Relaxed structures: Fm-3m PbF2(110) on F-43m CdS(110)

1 cell of PbF2(110) on 1 of CdS(110), with [1-10] along [1-10]; the film is strained by −0.5% and −0.5% in the plane and +0.7% along its normal. The learned potential PET-MAD placed the film on the substrate, for up to three pairs of terminations. DFT then relaxed up to 6 Å on each side of the interface, with the rest of the substrate held and the rest of the film rigid, and the same atoms of each slab alone.

The interface (11 Cd, 18 F, 9 Pb and 11 S atoms), relaxed in r2SCAN+rVV10:
49
Lattice="4.1451 0 0 0 5.862 0 0 0 53.76" pbc="T T F"
S 2.08 1.59 7.042
Cd 0.007 0.443 7.691
Cd 2.078 2.965 9.139
S 0.005 4.418 9.308
S 2.076 1.511 11.28
Cd 0.003 0.048 11.374
Cd 2.072 2.931 13.384
S 0 4.396 13.384
Cd 0 0 15.457
S 2.072 1.466 15.457
Cd 2.072 2.931 17.529
S 0 4.396 17.529
Cd 0 0 19.602
S 2.072 1.466 19.602
Cd 2.072 2.931 21.674
S 0 4.396 21.674
S 2.07 1.45 23.726
Cd 4.142 5.848 23.756
Cd 2.069 2.929 25.776
S 4.141 4.392 25.84
Cd 4.142 0.183 27.758
S 2.07 1.516 27.856
F 0 5.025 29.746
Pb 2.072 3.384 30.07
F 0 2.212 30.352
F 2.073 1.935 32.05
Pb 0 0.477 32.051
F 2.073 4.84 32.143
F 0 1.858 34.131
Pb 2.072 3.388 34.195
F 0 4.815 34.23
Pb 4.144 0.443 36.278
F 2.069 1.915 36.278
F 2.073 4.833 36.279
F 0 1.903 38.376
Pb 2.071 3.374 38.375
F 4.142 4.846 38.375
Pb 4.144 0.443 40.473
F 2.069 1.915 40.473
F 2.073 4.833 40.473
Pb 2.071 3.376 42.54
F 0.009 4.831 42.549
F 4.143 1.916 42.551
Pb 4.14 0.445 44.789
F 2.071 1.986 44.783
F 2.067 4.768 44.769
F 0.003 1.983 46.636
F 4.143 4.771 46.631
Pb 2.058 3.378 46.689

The strained slab of Fm-3m PbF2(110) alone (18 F and 9 Pb atoms), relaxed in r2SCAN+rVV10:
27
Lattice="4.1451 0 0 0 5.862 0 0 0 30.24" pbc="T T F"
Pb 2.065 3.368 6.838
F 4.143 1.977 6.898
F 4.143 4.759 6.901
Pb 4.141 0.439 8.727
F 2.067 1.978 8.732
F 2.069 4.761 8.731
F 4.144 1.914 10.957
Pb 2.07 3.37 10.968
F 0 4.825 10.96
Pb 4.141 0.439 13.022
F 2.067 1.911 13.022
F 2.07 4.829 13.022
F 4.143 1.898 15.12
Pb 2.068 3.37 15.119
F 4.139 4.842 15.119
Pb 4.141 0.439 17.216
F 2.067 1.911 17.216
F 2.07 4.829 17.217
F 4.141 1.912 19.295
Pb 2.069 3.372 19.283
F 0.006 4.827 19.293
Pb 4.138 0.441 21.533
F 2.068 1.982 21.526
F 2.064 4.764 21.512
F 0 1.979 23.38
Pb 2.055 3.374 23.433
F 4.14 4.766 23.374
